Relaxed point defects in BiTa7O19 (P-6c2)

Each is one defect in a periodic cell, named by the atoms that it adds and removes. Nearby atoms may have rearranged, and its site needn't be the most stable one. Unless it was free, the lattice is the bulk crystal's, which may come from another functional.

One interstitial Si atom (Bi6O114SiTa42, charge +2), loosely relaxed in r2SCAN:
163
Lattice="9.3392 5.392 0 0 10.784 0 0 0 20.0554" pbc="T T T"
Ta 6.273 14.287 0.031
Bi 9.293 15.961 0.002
Ta 0.525 4.967 0.685
O 8.335 7.176 0.999
O 2.106 3.966 1.099
O 2.585 7.395 1.14
O 8.076 10.867 1.08
O 5.279 4.868 1.183
O 4.71 9.25 1.161
O 2.085 10.191 1.172
O 5.595 12.816 1.164
O 7.86 14.517 1.183
O 0.021 3.65 2.682
O 0.752 5.801 2.704
O 0.014 10.743 2.681
O 6.165 10.772 2.753
O 3.178 5.428 2.882
O 1.472 1.816 3.049
Ta 2.225 7.198 3.128
O 4.816 7.222 3.077
Ta 8.534 7.193 3.082
O 0.686 8.384 3.105
O 7.087 8.644 3.108
Ta 2.027 10.669 3.132
O 3.856 11.273 3.099
O 3.864 3.053 3.183
Ta 2.091 3.718 3.16
Ta 5.178 5.304 3.191
O 7.057 5.876 3.155
Ta 5.079 9.128 3.151
Ta 8.089 10.585 3.203
O 7.693 12.549 3.239
Ta 5.402 12.584 3.198
Ta 8.213 14.501 3.197
O 6.219 3.607 3.348
O 3.089 8.958 3.351
O 1.881 4.035 4.991
O 4.835 5.157 5.045
O 2.363 6.931 4.998
O 8.709 7.154 4.957
O 5.185 9.446 5.019
O 8.104 10.506 5.041
O 1.668 10.552 4.994
O 8.293 14.865 5.047
O 5.569 12.34 5.065
O 3.12 8.977 6.641
O 6.213 14.356 6.726
O 9.318 9.005 6.786
O 1.515 1.785 6.92
O 3.812 3.076 6.929
Ta 1.957 3.74 6.931
Ta 5.137 5.267 6.926
O 7.005 5.866 6.927
Ta 2.273 7.192 6.905
Ta 8.484 7.207 6.898
Ta 5.114 9.137 6.911
Ta 1.964 10.603 6.892
Ta 5.28 12.58 6.942
Ta 8.21 14.519 6.93
O 0.796 5.861 7.014
O 4.651 7.189 6.952
O 6.969 8.487 6.962
O 0.799 8.563 6.963
Ta 8.25 10.684 6.999
O 3.853 11.22 6.979
O 7.877 12.59 6.96
O 3.121 5.37 7.324
O 6.233 10.797 7.343
O 9.318 5.396 7.357
O 1.623 3.825 8.9
O 5.186 4.864 8.901
O 2.53 7.443 8.891
O 8.734 7.454 8.893
O 4.718 9.239 8.885
O 2.068 10.245 8.889
O 8.312 10.285 8.934
O 5.62 12.835 8.906
O 7.839 14.634 8.905
Ta 6.216 3.588 10.047
Ta 3.102 8.974 10.017
Ta 9.337 8.955 10.046
Bi 9.336 16.156 10.042
Bi 3.116 5.386 10.06
Bi 6.203 10.778 10.076
O 0.591 2.049 11.172
O 4.598 3.848 11.179
O 7.254 4.846 11.175
O 1.032 4.858 11.172
O 3.688 7.437 11.172
O 1.481 9.226 11.163
O 7.713 9.212 11.169
O 4.138 10.242 11.165
O 6.792 12.832 11.172
O 3.112 5.378 12.719
O 6.214 10.766 12.69
O 9.335 16.155 12.701
O 2.327 3.121 13.109
Ta 1.113 5.217 13.149
O 5.475 5.861 13.1
O 1.504 7.157 13.127
O 7.787 7.173 13.121
O 5.466 8.508 13.131
Ta 1.107 9.083 13.145
Ta 4.207 10.624 13.149
O 8.556 11.22 13.11
O 2.339 11.252 13.115
O 4.639 12.564 13.097
O 8.55 13.893 13.1
Ta 0.851 1.776 13.167
Ta 4.218 3.702 13.171
Ta 7.341 5.225 13.165
Ta 4.004 7.177 13.153
Ta 7.35 9.112 13.153
Ta 7.086 12.565 13.16
O 0 3.579 13.351
O 3.104 8.962 13.372
O 6.211 14.362 13.396
O 7.665 5.132 15.041
O 3.767 6.906 15.031
O 1.016 9.449 15.016
O 4.55 10.543 15.024
O 6.845 12.313 15.041
O 0.653 1.63 15.075
O 4.115 3.999 15.069
O 1.387 5.104 15.071
O 7.343 9.405 15.059
O 6.187 3.604 16.707
O 3.105 8.92 16.671
Ta 4.18 3.603 16.924
Ta 7.368 5.21 16.915
Ta 1.12 5.333 16.909
O 1.434 7.199 16.877
Ta 4.088 7.176 16.882
O 7.861 7.19 16.886
O 5.455 8.6 16.881
Ta 1.131 9.142 16.885
Ta 7.413 9.152 16.921
Ta 4.246 10.534 16.896
Ta 7.057 12.587 16.906
Ta 0.831 1.746 16.951
O 0.075 3.62 17.016
O 5.574 5.977 17.038
O 2.308 11.142 16.971
O 8.505 11.175 16.974
O 4.707 12.499 16.965
O 8.53 13.906 16.953
O 2.379 2.968 17.099
O 3.137 5.364 17.373
O 9.329 16.126 17.395
O 6.233 10.75 17.461
O 4.684 3.807 18.899
O 7.283 4.804 18.935
O 3.809 7.51 18.863
O 1.486 9.123 18.912
O 4.052 10.257 18.902
O 6.829 12.818 18.926
O 0.389 1.892 18.968
O 1.038 5.425 19.034
O 7.467 8.911 19.015
Bi 3.554 5.481 19.931
Si 8.738 8.264 19.87
Ta 3.098 8.97 20.049
Bi 6.09 10.795 19.987

One interstitial Si atom (Bi6O114SiTa42, charge +4), loosely relaxed in r2SCAN:
163
Lattice="9.3392 5.392 0 0 10.784 0 0 0 20.0554" pbc="T T T"
Bi 0.093 0.103 0.034
Si 4.041 3.231 0.993
O 2.402 3.506 0.995
O 5.189 12.79 1.042
O 5.089 4.609 1.14
O 2.426 7.544 1.094
O 4.692 9.244 1.121
O 8.444 10.17 1.118
O 2.117 10.398 1.146
O 7.748 14.53 1.089
O 8.885 7.488 1.15
O 6.235 10.756 2.556
O 3.145 5.422 2.676
O 0.013 10.739 2.685
O 3.979 3.146 2.823
O 6.919 5.949 2.911
O 0.841 5.672 2.998
O 7.666 12.5 3.033
O 1.706 1.859 3.105
Ta 2.264 7.189 3.142
O 4.644 7.227 3.072
Ta 8.415 7.157 3.11
O 0.641 8.254 3.057
O 7.025 8.598 3.066
Ta 5.04 9.165 3.138
Ta 8.198 10.515 3.111
Ta 8.266 14.446 3.092
Ta 1.964 3.841 3.18
Ta 5.122 5.272 3.16
Ta 2.074 10.796 3.152
O 3.992 11.208 3.15
Ta 5.536 12.54 3.218
O 0.034 3.521 3.329
O 3.036 9.01 3.291
O 6.263 14.383 3.324
O 2.237 3.979 4.986
O 4.836 5.151 4.998
O 2.448 6.943 4.997
O 8.661 6.918 4.96
O 5.19 9.436 5.001
O 1.673 10.542 4.989
O 7.93 10.56 4.975
O 5.553 12.358 5.045
O 8.284 14.78 4.965
O 0.026 3.586 6.576
O 3.121 8.952 6.66
O 6.201 14.357 6.688
O 1.52 1.771 6.925
Ta 1.987 3.719 6.934
Ta 5.155 5.281 6.92
O 0.783 5.812 6.944
O 7.024 5.849 6.926
Ta 2.222 7.173 6.899
O 4.743 7.19 6.946
Ta 8.515 7.187 6.867
O 0.765 8.498 6.932
O 7.036 8.542 6.928
Ta 5.115 9.125 6.898
Ta 1.988 10.598 6.872
Ta 8.217 10.618 6.891
O 3.872 11.208 6.948
O 7.818 12.558 6.938
Ta 8.2 14.494 6.863
O 3.827 3.044 7.01
Ta 5.308 12.579 6.974
O 3.135 5.377 7.322
O 9.333 16.141 7.325
O 6.221 10.778 7.363
O 1.624 3.823 8.879
O 5.201 4.871 8.885
O 2.535 7.44 8.873
O 8.778 7.444 8.857
O 4.726 9.239 8.883
O 2.06 10.236 8.875
O 8.324 10.224 8.865
O 5.621 12.831 8.914
O 7.835 14.622 8.873
Bi 3.124 5.396 10.015
Ta 3.099 8.977 10.019
Ta 9.336 8.96 10.012
Bi 0.021 10.765 9.985
Bi 6.209 10.755 10.012
Ta 6.249 14.382 10.029
O 7.699 9.206 11.141
O 0.574 2.046 11.171
O 4.597 3.846 11.169
O 1.023 4.853 11.157
O 7.244 4.871 11.174
O 3.673 7.439 11.164
O 1.495 9.258 11.174
O 4.149 10.246 11.154
O 6.82 12.852 11.164
O 3.09 5.381 12.708
O 6.227 10.77 12.694
O 9.33 5.394 12.757
Ta 0.879 1.803 13.149
O 2.346 3.138 13.149
Ta 4.24 3.739 13.123
Ta 1.088 5.242 13.117
Ta 7.338 5.203 13.146
O 5.42 5.815 13.124
O 1.541 7.185 13.103
Ta 3.955 7.179 13.14
O 7.721 7.15 13.141
O 5.438 8.488 13.087
Ta 7.315 9.059 13.088
Ta 4.218 10.646 13.127
O 2.347 11.265 13.099
O 8.584 11.299 13.097
O 4.649 12.582 13.084
Ta 7.091 12.572 13.126
O 8.546 13.936 13.091
Ta 1.113 9.118 13.162
O 9.312 8.984 13.341
O 6.213 14.359 13.337
O 3.11 8.991 13.394
O 0.63 1.61 15.047
O 3.69 6.939 15.039
O 7.262 9.472 14.988
O 4.581 10.584 15.018
O 4.261 3.974 15.118
O 7.507 5.048 15.091
O 1.388 5.137 15.05
O 1.002 9.415 15.055
O 6.875 12.482 15.077
O 3.031 9.056 16.7
O 9.309 8.92 16.848
Ta 7.325 9.201 16.815
Ta 0.984 1.766 16.893
Ta 4.263 3.797 16.941
Ta 1.115 5.163 16.884
Ta 7.302 5.4 16.905
O 7.558 7.245 16.881
Ta 3.899 7.257 16.876
O 5.367 8.606 16.9
Ta 1.013 9.037 16.912
Ta 4.261 10.623 16.867
O 4.805 12.629 16.94
Ta 7.033 12.562 16.929
O 2.331 3.265 16.988
O 5.335 5.797 16.976
O 1.559 7.138 16.999
O 8.503 11.134 16.963
O 2.499 11.444 16.959
O 8.558 13.787 17.003
O 9.327 5.409 17.265
O 6.254 3.653 17.385
O 3.091 5.418 17.506
O 6.214 10.779 17.451
O 0.604 1.976 18.895
O 3.664 7.581 18.882
O 7.565 9.086 18.937
O 1.476 9.339 18.879
O 4.137 10.351 18.929
O 0.96 4.904 19.023
O 7.307 5.185 19.005
O 6.986 12.743 19.075
O 4.405 3.527 19.271
Ta 6.443 14.439 19.742
Bi 2.897 5.704 19.889
Ta 9.155 8.951 19.883
Bi 6.091 10.74 20.044
Ta 3.069 9.093 20.052

One interstitial Si atom (Bi6O114SiTa42), loosely relaxed in r2SCAN:
163
Lattice="9.3392 5.392 0 0 10.784 0 0 0 20.0554" pbc="T T T"
Ta 3.159 8.852 0.02
Ta 9.068 9.145 -0.001
Bi 6.05 10.886 -0.002
Bi 0.379 10.93 0.154
O 1.514 3.554 1.12
O 5.213 4.775 1.128
O 8.642 7.536 1.097
O 5.604 12.822 1.121
O 2.543 7.424 1.172
O 4.743 9.234 1.158
O 8.278 10.4 1.157
O 7.883 14.555 1.166
O 2.124 10.032 1.276
O 0.02 10.777 2.624
O 3.089 5.322 2.659
O 6.201 10.772 2.71
O 6.999 5.825 3.05
O 1.538 1.775 3.149
O 3.842 3.08 3.063
Ta 5.098 5.22 3.099
O 0.775 5.786 3.088
Ta 2.243 7.152 3.101
O 4.672 7.15 3.064
Ta 8.454 7.174 3.116
O 0.751 8.461 3.126
O 6.971 8.499 3.094
O 3.869 11.215 3.098
Ta 5.338 12.585 3.124
O 7.794 12.562 3.135
Ta 8.225 14.503 3.121
Ta 1.947 3.735 3.203
Ta 5.087 9.105 3.153
Ta 2.015 10.608 3.189
Ta 8.183 10.64 3.197
O 9.3 8.976 3.342
O 6.222 14.354 3.345
O 3.115 8.935 3.447
O 2.069 4.019 5.04
O 4.802 5.131 4.995
O 2.471 6.904 5.014
O 8.662 6.963 5.002
O 5.211 9.44 5.031
O 1.642 10.521 5.049
O 5.561 12.347 5.014
O 8.292 14.856 5.01
O 7.891 10.535 5.052
O 0.004 3.586 6.686
O 3.12 8.973 6.678
O 6.23 14.363 6.691
Ta 1.996 3.712 6.943
Ta 5.115 5.24 6.874
O 6.998 5.845 6.939
Ta 2.259 7.178 6.871
O 4.686 7.178 6.934
Ta 8.468 7.186 6.894
O 0.772 8.505 6.944
Ta 5.111 9.121 6.906
Ta 2.002 10.622 6.918
Ta 8.241 10.645 6.936
Ta 5.361 12.571 6.891
O 7.804 12.576 6.942
Ta 8.226 14.521 6.878
O 1.574 1.782 6.96
O 3.878 3.103 6.958
O 0.777 5.846 6.971
O 6.993 8.499 6.98
O 3.886 11.231 6.956
O 3.12 5.377 7.353
O 6.231 10.778 7.375
O 9.336 16.169 7.361
O 1.631 3.838 8.9
O 5.201 4.873 8.88
O 2.541 7.449 8.889
O 8.757 7.456 8.889
O 4.726 9.242 8.892
O 2.073 10.243 8.896
O 8.32 10.271 8.902
O 5.635 12.843 8.896
O 7.857 14.632 8.884
Ta 0.001 3.595 10.026
Ta 6.239 3.606 10.017
Bi 3.132 5.417 10.028
Ta 3.11 8.973 10.036
Bi 6.19 10.806 10.025
Bi 9.328 16.149 10.026
O 7.718 9.229 11.149
O 0.604 2.063 11.153
O 4.619 3.87 11.156
O 1.035 4.867 11.162
O 7.273 4.862 11.165
O 3.71 7.45 11.17
O 1.494 9.238 11.173
O 4.148 10.269 11.157
O 6.812 12.856 11.161
O 3.118 5.4 12.69
O 0.016 10.787 12.7
O 6.234 10.786 12.679
Ta 0.897 1.809 13.11
O 2.354 3.143 13.092
Ta 4.255 3.739 13.134
O 5.474 5.868 13.111
O 1.55 7.196 13.111
O 7.777 7.191 13.081
O 5.462 8.528 13.111
Ta 7.355 9.111 13.116
O 2.363 11.265 13.095
O 8.59 11.265 13.071
O 4.663 12.589 13.095
Ta 7.114 12.584 13.145
O 8.58 13.925 13.121
Ta 7.366 5.24 13.183
Ta 1.127 5.252 13.158
Ta 3.992 7.186 13.174
Ta 1.135 9.13 13.18
Ta 4.248 10.641 13.161
O 0.01 3.599 13.366
O 3.129 8.994 13.363
O 6.242 14.382 13.374
O 0.668 1.592 15.012
O 4.162 4.105 15.001
O 1.414 5.197 15.05
O 7.711 5.194 15.039
O 3.73 6.964 15.043
O 7.272 9.467 15
O 4.539 10.582 15.04
O 6.882 12.337 15.02
O 1.071 9.45 15.061
O 6.274 3.624 16.604
O 3.127 9.008 16.712
O 9.329 9.025 16.707
Ta 0.861 1.84 16.849
O 2.345 3.187 16.899
Ta 4.279 3.747 16.863
Ta 1.127 5.262 16.936
O 5.495 5.898 16.925
Ta 4.01 7.2 16.929
O 5.47 8.54 16.917
Ta 7.334 9.166 16.856
Ta 4.221 10.657 16.93
Ta 7.101 12.609 16.898
Ta 7.385 5.269 16.953
O 1.558 7.2 17.005
O 7.822 7.221 16.967
Ta 1.133 9.139 16.956
O 2.38 11.333 16.994
O 8.568 11.271 16.958
O 4.688 12.618 16.955
O 8.591 13.943 16.991
O 6.22 10.811 17.346
O 0.054 0.056 17.388
O 3.128 5.386 17.43
O 4.826 3.934 18.782
O 0.792 2.31 18.927
O 7.295 4.871 18.88
O 3.789 7.463 18.888
O 7.585 9.201 18.897
O 1.587 9.275 18.923
O 4.15 10.304 18.933
O 6.825 12.844 18.895
O 0.909 4.928 18.954
Bi 3.177 5 19.901
Ta 6.37 14.408 20.034
Si 2.236 2.303 20.051

One interstitial Si atom (Bi6O114SiTa42, charge +1, atomic moments summing to 0.6 μB), loosely relaxed in r2SCAN:
163
Lattice="9.3392 5.392 0 0 10.784 0 0 0 20.0554" pbc="T T T"
Si 2.307 2.225 0.002
Ta 3.123 8.935 0.015
Bi 6.071 10.879 -0.001
Bi 0.07 10.737 0.109
O 1.665 3.525 1.037
O 5.211 4.867 1.121
O 2.553 7.419 1.143
O 8.667 7.5 1.081
O 8.319 10.371 1.139
O 5.624 12.845 1.125
O 7.899 14.616 1.131
O 4.721 9.258 1.154
O 2.076 10.091 1.216
O 3.1 5.351 2.638
O 0.003 10.774 2.636
O 6.215 10.784 2.683
O 1.548 1.785 3.126
O 3.86 3.102 3.071
Ta 5.109 5.243 3.114
O 0.792 5.792 3.076
O 6.994 5.852 3.063
Ta 2.252 7.171 3.124
O 4.672 7.174 3.072
Ta 8.464 7.185 3.111
O 0.757 8.468 3.101
O 6.987 8.522 3.081
Ta 5.095 9.125 3.146
O 3.874 11.233 3.08
Ta 5.34 12.587 3.135
O 7.809 12.569 3.111
Ta 8.227 14.503 3.145
Ta 1.974 3.751 3.184
Ta 2.004 10.634 3.164
Ta 8.198 10.64 3.178
O 9.328 8.981 3.27
O 6.23 14.367 3.307
O 3.113 8.962 3.397
O 2.071 4.015 5.022
O 4.805 5.137 4.998
O 2.476 6.92 5.01
O 8.677 6.985 4.994
O 5.205 9.45 5.019
O 1.654 10.531 5.027
O 7.921 10.534 5.033
O 5.581 12.356 5.009
O 8.296 14.849 5.009
O 0.01 3.589 6.687
O 3.122 8.975 6.668
O 6.233 14.366 6.685
O 1.58 1.784 6.949
Ta 1.999 3.714 6.935
Ta 5.12 5.244 6.884
O 7.003 5.847 6.936
Ta 2.261 7.183 6.885
O 4.687 7.181 6.935
Ta 8.471 7.19 6.89
O 0.776 8.512 6.943
Ta 5.114 9.125 6.9
Ta 2.004 10.624 6.904
Ta 8.246 10.647 6.93
O 3.891 11.233 6.944
Ta 5.362 12.574 6.896
O 7.811 12.577 6.941
Ta 8.225 14.52 6.896
O 3.881 3.105 6.952
O 0.781 5.853 6.962
O 6.994 8.501 6.965
O 3.122 5.378 7.345
O 0.002 10.78 7.351
O 6.236 10.779 7.363
O 1.634 3.84 8.894
O 5.2 4.866 8.881
O 2.543 7.451 8.886
O 8.764 7.456 8.885
O 4.728 9.248 8.885
O 2.077 10.247 8.887
O 8.323 10.267 8.896
O 5.643 12.842 8.892
O 7.855 14.634 8.884
Ta 0.004 3.593 10.026
Ta 6.234 3.601 10.025
Bi 3.129 5.402 10.033
Ta 3.112 8.979 10.028
Bi -0.001 10.767 10.021
Bi 6.203 10.8 10.026
O 0.604 2.059 11.157
O 4.618 3.864 11.166
O 1.039 4.86 11.166
O 7.272 4.859 11.168
O 3.707 7.45 11.169
O 1.5 9.242 11.172
O 7.723 9.229 11.154
O 4.153 10.263 11.161
O 6.808 12.852 11.169
O 3.118 5.394 12.7
O 0.016 10.785 12.707
O 6.236 10.781 12.691
Ta 0.898 1.806 13.116
O 2.356 3.136 13.103
O 5.47 5.86 13.112
O 1.551 7.191 13.114
O 7.772 7.183 13.089
O 5.464 8.52 13.109
Ta 7.356 9.105 13.121
O 2.363 11.261 13.1
O 8.589 11.264 13.086
O 4.664 12.584 13.108
O 8.578 13.924 13.121
Ta 4.254 3.737 13.151
Ta 1.125 5.247 13.161
Ta 7.363 5.235 13.171
Ta 3.993 7.187 13.155
Ta 1.135 9.124 13.171
Ta 4.246 10.639 13.156
Ta 7.112 12.58 13.152
O 0.009 3.593 13.364
O 3.128 8.99 13.368
O 6.24 14.379 13.384
O 0.669 1.593 15.027
O 4.159 4.088 15.027
O 7.697 5.181 15.045
O 3.739 6.964 15.043
O 7.287 9.444 15.017
O 4.541 10.559 15.045
O 6.87 12.339 15.033
O 1.403 5.175 15.057
O 1.067 9.446 15.059
O 6.245 3.613 16.66
O 3.12 8.994 16.751
O 9.336 9.001 16.773
Ta 0.854 1.809 16.865
O 2.337 3.174 16.921
Ta 4.246 3.74 16.893
Ta 1.124 5.249 16.94
Ta 7.369 5.253 16.933
Ta 4.009 7.198 16.904
O 5.47 8.525 16.94
Ta 1.119 9.12 16.941
Ta 7.338 9.155 16.871
Ta 4.22 10.655 16.918
Ta 7.089 12.594 16.908
O 5.492 5.892 16.953
O 1.532 7.192 16.992
O 7.826 7.205 16.976
O 8.557 11.248 16.972
O 2.366 11.304 16.983
O 4.668 12.603 16.974
O 8.57 13.933 16.984
O 0.031 0.032 17.41
O 3.121 5.403 17.416
O 6.216 10.795 17.373
O 4.727 3.938 18.851
O 7.297 4.869 18.908
O 3.751 7.419 18.925
O 1.513 9.235 18.932
O 7.633 9.184 18.912
O 4.143 10.276 18.93
O 6.792 12.855 18.902
O 0.878 2.205 18.994
O 0.958 4.928 18.971
Bi 3.191 5.387 19.951
Ta 6.276 14.405 20.038
Ta 9.13 9.111 20.052

One interstitial Si atom (Bi6O114SiTa42, charge +3, atomic moments summing to 0.6 μB), loosely relaxed in r2SCAN:
163
Lattice="9.3392 5.392 0 0 10.784 0 0 0 20.0554" pbc="T T T"
Ta 6.293 14.291 0.03
Bi 9.338 15.924 -0.001
Ta 0.578 5.128 0.74
O 8.349 7.287 1.043
O 8.059 10.569 1.049
O 1.973 3.917 1.105
O 2.547 7.362 1.107
O 4.704 9.229 1.147
O 5.28 4.886 1.171
O 2.081 10.163 1.166
O 5.601 12.813 1.151
O 7.897 14.497 1.164
O 0.658 6.006 2.565
O 9.3 5.374 2.665
O 6.19 10.776 2.7
O 0.058 3.701 2.865
O 3.131 5.365 2.869
O 1.457 1.749 3.039
Ta 2.271 7.184 3.131
O 4.71 7.234 3.061
Ta 8.53 7.233 3.13
O 0.765 8.531 3.126
O 7.068 8.647 3.142
O 3.89 11.146 3.114
O 3.85 2.92 3.155
Ta 2.127 3.602 3.175
Ta 5.179 5.349 3.175
O 7.027 5.922 3.164
Ta 5.059 9.184 3.164
Ta 1.959 10.569 3.151
Ta 8.089 10.594 3.223
Ta 5.417 12.553 3.201
O 7.714 12.557 3.204
Ta 8.204 14.518 3.202
O 6.199 3.609 3.301
O 3.094 8.934 3.388
O 1.923 3.991 4.988
O 4.832 5.144 5.021
O 2.31 6.892 4.985
O 8.712 7.128 4.983
O 5.208 9.443 5.027
O 1.645 10.558 5.012
O 8.271 14.856 5.045
O 8.079 10.534 5.051
O 5.593 12.332 5.06
O 3.118 8.969 6.618
O 6.214 14.343 6.721
O 9.313 8.999 6.768
O 1.511 1.778 6.945
O 3.813 3.067 6.928
Ta 1.953 3.732 6.935
Ta 5.135 5.251 6.914
O 6.998 5.859 6.927
Ta 2.278 7.186 6.91
O 4.639 7.178 6.934
Ta 8.477 7.198 6.931
Ta 5.113 9.126 6.921
Ta 1.962 10.598 6.91
Ta 5.275 12.573 6.947
Ta 8.213 14.51 6.941
O 0.804 5.844 7.016
O 6.963 8.474 6.984
O 0.802 8.557 6.961
Ta 8.253 10.681 7.014
O 3.852 11.212 6.976
O 7.893 12.585 6.98
O 3.124 5.359 7.315
O 6.234 10.791 7.347
O 9.313 5.387 7.371
O 1.625 3.82 8.902
O 5.186 4.856 8.89
O 2.53 7.439 8.886
O 8.732 7.454 8.904
O 4.712 9.23 8.885
O 2.068 10.233 8.894
O 8.317 10.285 8.941
O 5.618 12.832 8.902
O 7.838 14.63 8.907
Ta 6.213 3.588 10.047
Ta 3.105 8.967 10.022
Ta 0.007 3.569 10.05
Bi 3.123 5.381 10.062
Bi 6.202 10.785 10.076
Bi 9.333 16.147 10.053
O 0.597 2.052 11.173
O 4.599 3.85 11.176
O 7.254 4.843 11.177
O 1.032 4.861 11.171
O 3.69 7.434 11.171
O 1.48 9.223 11.166
O 7.71 9.211 11.165
O 4.138 10.243 11.165
O 6.789 12.83 11.17
O 3.107 5.384 12.71
O 0.004 10.768 12.704
O 6.213 10.76 12.687
O 2.328 3.148 13.112
Ta 1.113 5.208 13.15
O 5.45 5.821 13.113
O 1.526 7.156 13.137
O 7.768 7.163 13.108
O 5.469 8.479 13.125
Ta 1.105 9.072 13.138
Ta 7.338 9.089 13.126
Ta 4.203 10.649 13.138
O 8.569 11.236 13.101
O 2.355 11.285 13.103
O 4.651 12.58 13.1
O 8.554 13.894 13.099
Ta 0.868 1.789 13.153
Ta 4.238 3.733 13.174
Ta 7.344 5.219 13.166
Ta 3.988 7.18 13.154
Ta 7.09 12.556 13.157
O 9.33 8.969 13.348
O 3.107 8.976 13.372
O 6.225 14.358 13.408
O 7.68 5.153 15.045
O 3.773 6.909 15.04
O 7.35 9.416 15.04
O 1.021 9.471 15.01
O 4.549 10.54 15.019
O 6.849 12.314 15.04
O 0.664 1.643 15.07
O 4.107 4.007 15.074
O 1.384 5.116 15.076
O 6.185 3.622 16.701
O 3.112 8.91 16.705
Ta 0.832 1.763 16.931
Ta 4.174 3.595 16.92
Ta 7.392 5.209 16.916
Ta 1.113 5.382 16.901
O 1.398 7.232 16.856
Ta 4.132 7.178 16.875
O 7.895 7.211 16.894
O 5.474 8.616 16.876
Ta 1.139 9.178 16.869
Ta 7.436 9.186 16.883
Ta 4.254 10.53 16.882
Ta 7.046 12.607 16.901
O 8.519 13.954 16.947
O 0.097 3.648 17.029
O 5.606 5.995 17.047
O 2.307 11.131 16.956
O 8.495 11.188 16.963
O 4.727 12.501 16.965
O 2.397 2.94 17.111
O 3.132 5.373 17.383
O 0.006 10.762 17.434
O 6.236 10.757 17.457
O 4.703 3.817 18.889
O 7.296 4.815 18.945
O 3.843 7.482 18.875
O 1.465 9.114 18.924
O 4.044 10.251 18.901
O 6.843 12.828 18.925
O 0.431 1.948 18.995
O 7.489 8.944 19.006
O 1.008 5.535 19.058
Si 8.681 8.216 19.823
Bi 3.578 5.473 19.888
Ta 3.101 8.952 20.049
Bi 6.031 10.806 19.983
